Relaxed surfaces of Ba3Ta4O12 (Im-3m)

Miller indices refer to the conventional cell with roughly a = 8.2 Å. A slab's termination, or an adsorbate's site, needn't be the most stable one. Unless it was free, the lattice is the bulk crystal's, which may come from another functional.

A (100) slab (9 Ba, 36 O and 12 Ta atoms), relaxed in r2SCAN with the first 19 atoms held:
57
Lattice="8.09 0 0 0 8.09 0 0 0 25.9433" pbc="T T F"
Ba 0 0 11.945
Ba 4.045 0 11.945
O 1.992 1.992 11.945
O 6.098 1.992 11.945
Ba 0 4.045 11.945
O 1.992 6.098 11.945
O 6.098 6.098 11.945
O 2.053 0 13.937
O 6.037 0 13.937
O 0 2.053 13.937
O 0 6.037 13.937
Ta 2.023 2.023 13.968
O 4.045 1.992 13.998
Ta 6.068 2.023 13.968
O 1.992 4.045 13.998
O 6.098 4.045 13.998
Ta 2.023 6.068 13.968
O 4.045 6.098 13.998
Ta 6.068 6.068 13.968
Ba 4.045 0 7.9
Ba 0 4.045 7.9
O 2.145 2.145 7.975
O 5.945 2.145 7.975
Ba 4.045 4.045 7.999
O 2.145 5.945 7.975
O 5.945 5.945 7.975
O 2.069 0 9.916
O 6.021 0 9.916
Ta 2.025 2.025 9.882
O 4.045 1.979 9.93
Ta 6.065 2.025 9.882
O 0 2.069 9.916
O 1.979 4.045 9.93
O 6.111 4.045 9.93
O 0 6.021 9.916
Ta 2.025 6.065 9.882
O 4.045 6.111 9.93
Ta 6.065 6.065 9.882
Ba 4.045 0 16.038
O 2.03 2.03 16.026
O 6.06 2.03 16.026
Ba 0 4.045 16.038
Ba 4.045 4.045 16.024
O 2.03 6.06 16.026
O 6.06 6.06 16.026
Ta 1.99 1.99 17.925
Ta 6.1 1.99 17.925
Ta 1.99 6.1 17.925
Ta 6.1 6.1 17.925
O 4.045 2.025 18.021
O 2.025 4.045 18.021
O 6.065 4.045 18.021
O 4.045 6.065 18.021
O 2.056 0 18.092
O 6.034 0 18.092
O 0 2.056 18.092
O 0 6.034 18.092

A (411) slab (18 Ba, 72 O and 24 Ta atoms), relaxed in r2SCAN with the first 42 atoms held:
114
Lattice="11.441 0 0 -5.7205 12.135 0 0 0 27.2991" pbc="T T F"
O -1.452 10.143 11.714
O 1.452 10.143 11.714
O -4.269 10.123 11.772
O 4.269 10.123 11.772
O 0 5.352 12.198
Ba 2.86 5.393 12.212
O 5.721 5.434 12.227
Ba 8.581 5.393 12.212
Ta 0 11.461 12.212
Ta 5.721 11.461 12.212
O 4.269 0.643 12.711
O 7.172 0.643 12.711
O 1.452 0.664 12.653
O 9.989 0.664 12.653
Ta 2.86 2.023 13.166
Ta 8.581 2.023 13.166
O -2.904 8.09 13.166
O 2.904 8.09 13.166
Ba 5.721 8.09 13.166
O -1.452 3.402 13.621
O 1.452 3.402 13.621
O 4.269 3.381 13.679
O 7.172 3.381 13.679
Ta 0 4.719 14.119
Ta 5.721 4.719 14.119
O 5.721 10.746 14.104
Ba -2.86 10.787 14.119
O 0 10.828 14.133
Ba 2.86 10.787 14.119
O -1.452 6.037 14.617
O 1.452 6.037 14.617
O 4.269 6.057 14.559
O 7.172 6.057 14.559
O 2.904 1.348 15.072
Ba 5.721 1.348 15.072
O 8.537 1.348 15.072
Ta -2.86 7.416 15.072
Ta 2.86 7.416 15.072
O 4.269 8.795 15.527
O 7.172 8.795 15.527
O -1.452 8.774 15.585
O 1.452 8.774 15.585
O -5.673 12.044 7.169
O 0.846 11.97 7.874
O 7.096 2.754 7.954
Ba -2.987 6.928 8.392
Ba 3.047 7.026 8.374
Ta -0.043 1.023 8.517
O 5.729 6.759 8.483
O -0.024 6.973 8.506
Ta 6.044 1.322 8.747
O 4.216 2.046 8.813
O 9.771 1.997 8.753
O 1.503 2.097 8.784
Ba 0.062 9.576 9.193
Ta 8.272 3.225 9.385
O 2.724 9.34 9.42
O -2.676 9.384 9.413
Ta 2.937 3.378 9.491
O 1.488 4.739 9.711
O 4.224 4.787 9.738
O -1.461 4.738 9.791
O 7.192 4.771 9.85
O 0.004 0.078 10.21
Ta -0.048 6.09 10.182
Ta 5.734 6.101 10.226
Ba 2.906 11.953 10.223
Ba -2.846 12.054 10.213
O 5.686 0.108 10.353
O 1.469 7.349 10.774
O -1.472 7.36 10.782
O 4.245 7.362 10.801
O 7.195 7.381 10.79
O 2.806 2.709 11.228
Ta 2.826 8.737 11.249
Ta -2.83 8.768 11.227
O 8.638 2.701 11.27
Ba -0.063 2.794 11.338
Ba 2.83 3.902 15.938
Ba 8.606 3.907 15.943
O 5.723 4.025 16.093
O 0 4.097 16.068
Ta -0.001 10.107 16.108
Ta 5.721 10.116 16.085
O -4.28 11.469 16.449
O -1.452 11.445 16.495
O 1.453 11.447 16.496
O 4.278 11.471 16.452
Ba 0.003 6.802 16.901
O -2.851 6.673 17.029
O 2.851 6.672 17.024
Ta 2.858 0.611 17.095
Ta 8.58 0.605 17.107
O 4.307 2.02 17.472
O 7.135 2.021 17.475
O 1.409 2.037 17.584
O 10.026 2.037 17.596
Ta -0.003 3.35 17.798
Ta 5.719 3.318 17.828
O 0.001 9.313 17.82
O 5.719 9.685 17.942
Ba -2.813 9.419 18.215
Ba 2.817 9.411 18.212
O -1.358 4.751 18.506
O 1.353 4.75 18.499
O 4.359 4.573 18.627
O 7.079 4.578 18.631
Ta 2.924 5.795 18.706
Ta 8.514 5.797 18.709
O -3.067 11.956 18.768
O 3.064 11.953 18.776
Ba 5.725 12.09 18.874
O -2.846 7.196 19.829
O 2.839 7.197 19.823

A (310) slab (12 Ba, 48 O and 16 Ta atoms), relaxed in r2SCAN with the first 30 atoms held:
76
Lattice="8.09 0 0 -4.045 12.7914 0 0 0 26.0331" pbc="T T F"
O 0 8.973 11.108
O 1.992 4.506 11.718
O 6.098 4.506 11.718
O -1.992 10.882 11.679
O 1.992 10.882 11.679
O 0 0.039 12.328
Ta 2.023 0 12.348
Ta 6.068 0 12.348
Ba 0 6.396 12.348
Ba 4.045 6.396 12.348
O 0 12.752 12.367
O 1.992 1.909 13.017
O 6.098 1.909 13.017
O -1.992 8.285 12.978
O 1.992 8.285 12.978
O 0 3.818 13.588
Ta 2.023 3.837 13.627
Ta 6.068 3.837 13.627
Ba 0 10.233 13.627
O 4.045 3.857 13.666
O 2.053 5.766 14.237
O 6.037 5.766 14.237
O -1.992 12.181 14.276
O 1.992 12.181 14.276
Ba 0 1.279 14.906
Ba 4.045 1.279 14.906
O 4.045 7.636 14.926
Ta -2.023 7.675 14.906
O 0 7.714 14.887
Ta 2.023 7.675 14.906
O 2.109 12.763 7.764
O 2.122 3.799 8.227
Ba 3.983 7.765 8.61
O 4.011 1.521 8.676
Ta 5.961 1.506 8.698
O 0.143 1.637 8.703
O 6.095 3.503 8.755
Ta 2.055 1.97 8.86
O -2.171 9.687 9.241
O 2.18 9.626 9.251
Ba 0.039 11.46 9.508
Ba 4.004 11.621 9.597
Ta 2.047 4.927 9.79
O 0.029 5.056 9.827
O 4.07 5.197 9.758
Ta 6.102 5.053 9.886
O -2.023 7.016 10.295
O 2.027 0.643 10.389
O 6.091 0.727 10.432
O 2.066 6.997 10.388
Ta -2.034 9.019 11.026
Ta 2.015 8.951 11.032
O 4.055 8.86 11.068
Ba -0.008 2.566 11.235
O 1.981 9.599 15.402
O -1.953 9.594 15.475
O 2.034 3.209 15.577
O 6.093 3.262 15.58
O 0.02 11.477 16.117
O 4.06 11.45 16.224
Ta 2.051 11.376 16.282
Ta -2.003 11.478 16.333
Ba 3.941 5.265 16.505
O -2.134 7.179 16.756
O 2.123 7.243 16.756
O 2.07 0.611 16.857
O 6.104 0.491 16.959
Ta 6.058 2.336 17.268
O 4.152 2.511 17.372
Ta 1.92 2.605 17.373
O -0.023 2.478 17.455
Ba -0.008 8.766 17.545
Ba 4.091 9.004 17.538
O 1.981 10.476 17.894
O -1.953 10.594 17.943
O 2.241 4.07 18.336

A (211) slab (12 Ba, 48 O and 16 Ta atoms), relaxed in r2SCAN with the first 23 atoms held:
76
Lattice="7.0062 0 0 0 11.441 0 0 0 29.0612" pbc="T T F"
O 2.335 1.452 12.829
O 2.335 9.989 12.829
O 2.371 4.269 12.879
O 2.371 7.172 12.879
O 4.706 0 13.667
Ta 1.168 2.86 13.692
Ba 4.671 2.86 13.692
O 4.635 5.721 13.717
Ta 1.168 8.581 13.692
Ba 4.671 8.581 13.692
O 6.971 1.452 14.505
O 6.971 9.989 14.505
O 0 4.269 14.556
O 0 7.172 14.556
Ta 5.838 0 15.344
O 2.335 2.904 15.344
Ba 2.335 5.721 15.344
Ta 5.838 5.721 15.344
O 2.335 8.537 15.344
O 4.671 4.269 16.132
O 4.671 7.172 16.132
O 4.706 1.452 16.182
O 4.706 9.989 16.182
O 1.565 0 7.31
O 1.946 5.721 7.536
Ba 4.474 5.721 8.206
Ta 0.91 0 8.929
O 4.493 3.209 8.945
O 4.492 8.232 8.945
Ta 1.046 5.721 9.095
O 7.005 4.225 9.404
O 7.004 7.215 9.404
O 6.944 1.526 9.468
O 6.945 9.915 9.468
O 2.262 0 10.314
Ta 5.694 2.89 10.331
O 2.482 5.721 10.296
Ta 5.694 8.551 10.331
Ba 2.331 2.811 10.404
Ba 2.331 8.63 10.404
O 4.648 1.463 11.215
O 4.648 9.978 11.215
O 4.69 4.282 11.326
O 4.69 7.159 11.326
O 0.01 2.802 12.002
O 0.01 8.639 12.002
Ta 3.509 0 12.09
Ba 6.983 0 12.139
Ta 3.576 5.721 12.118
Ba 0.049 2.851 16.893
Ta 3.468 2.857 16.93
Ba 0.049 8.59 16.893
Ta 3.468 8.584 16.93
O 0.043 5.721 17.009
O 6.943 0 17.117
O 2.314 4.257 17.823
O 2.314 7.184 17.823
O 2.32 1.468 17.899
O 2.32 9.973 17.899
Ba 4.607 0 18.552
Ta 1.261 0 18.739
O 4.641 2.826 18.704
Ta 1.338 5.721 18.716
O 4.641 8.615 18.704
O 0.133 4.295 19.636
O 0.133 7.146 19.636
O 7.005 1.436 19.679
O 7.004 10.005 19.679
Ta 5.923 2.941 20.058
Ta 5.923 8.5 20.058
O 2.435 -0.001 20.217
O 2.411 5.72 20.233
Ba 2.51 2.982 20.502
Ba 2.51 8.459 20.502
O 4.929 2.948 21.563
O 4.929 8.493 21.563
